Relaxed crystal structures

SmAsO4 (I41/amd), relaxed in r2SCAN:
{"group": "I4_1/amd", "origin": 2, "cell": {"a": 7.213, "c": 6.394}, "sites": [["Sm", "4a", 0, 0.75, 0.125], ["As", "4b", 0, 0.25, 0.375], ["O", "16h", 0, 0.0707, 0.2048]]}

WBO4 (I41/amd), relaxed in PBEsol:
{"group": "I4_1/amd", "origin": 2, "cell": {"a": 6.261, "c": 5.377}, "sites": [["W", "4a", 0, 0.75, 0.125], ["B", "4b", 0, 0.25, 0.375], ["O", "16h", 0, 0.0761, 0.1922]]}
